Computed properties of SrLa2Te2F4 (I4/mmm)

This crystal was modelled from SrLa2S2F4 (I4/mmm; itself a constructed crystal) by replacing S by Te.

We optimised the atoms and lattice with plane-wave HSE06 in our DFT code, keeping the symmetry. We then ran G0W0@HSE06 (VASP) on the result. For comparison we relaxed it with r2SCAN (our DFT code).

Computing times, on virtual CPUs of a shared AMD EPYC server
Method | k-points | One run
HSE06 (our DFT code) | 6×6×6 | 53 s on 6 CPUs
r2SCAN (our DFT code) | 6×6×6 | 56 s on 1 CPU
r2SCAN+D3(BJ) (our DFT code) | 6×6×6 | 25 s on 1 CPU
HISS (our DFT code) | 4×4×4 | 46 s on 2 CPUs
G0W0@HSE06 (VASP) | 3×3×3 | not given
evGW0@PBEsol (VASP) | 3×3×3 | not given
One run is the wall time to compute the 9-atom cell from scratch, at fixed geometry with those k-points, plus any analysis of its bands, orbitals and charges, which differs between methods. Semilocal runs correct the energies, forces and stresses of HISS (our DFT code) for a coarse k-mesh, and a single run's time leaves them out.

The G0W0@HSE06 gap is rough, as its basis and k-mesh aren't fully converged. Spin-orbit coupling is left out of the properties listed below, though the crystal holds Te.

Property | HSE06 | G0W0@HSE06 | r2SCAN
Band gap (eV) | 1.36 | 2.04 | 1.18
Formation energy (eV/atom) | −3.310 | n/a | −3.419
Volume per atom (Å³) | 21.15 | n/a | 21.26
Harmonic-mean electron mass (m_e) | n/a | n/a | 0.487

In HSE06 the gap is direct. The self-consistent evGW0@PBEsol in the program VASP gives a band gap of 2.11 eV. BLYP in the program VASP disagrees on the harmonic-mean electron mass, giving 0.678 m_e. PBEsol in our DFT code disagrees on the band gap, giving 0.60 eV.

At 0 K, HSE06 finds no imaginary vibration at the zone centre.

The crystal is tetragonal (I4/mmm). Its primitive cell in JSON:
{"lattice_angstrom": [[0.0, -4.2328, 0.0], [-4.2328, 0.0, 0.0], [2.1164, -2.1164, -10.6236]], "species": ["F", "F", "F", "F", "Te", "Te", "Sr", "La", "La"], "fractional": [[0.5659, 0.9341, 0.8682], [0.4341, 0.0659, 0.1318], [0.0659, 0.4341, 0.8682], [0.9341, 0.5659, 0.1318], [0.1984, 0.8016, 0.6031], [0.8016, 0.1984, 0.3969], [0.0, 0.0, 0.0], [0.3598, 0.6402, 0.2804], [0.6402, 0.3598, 0.7196]]}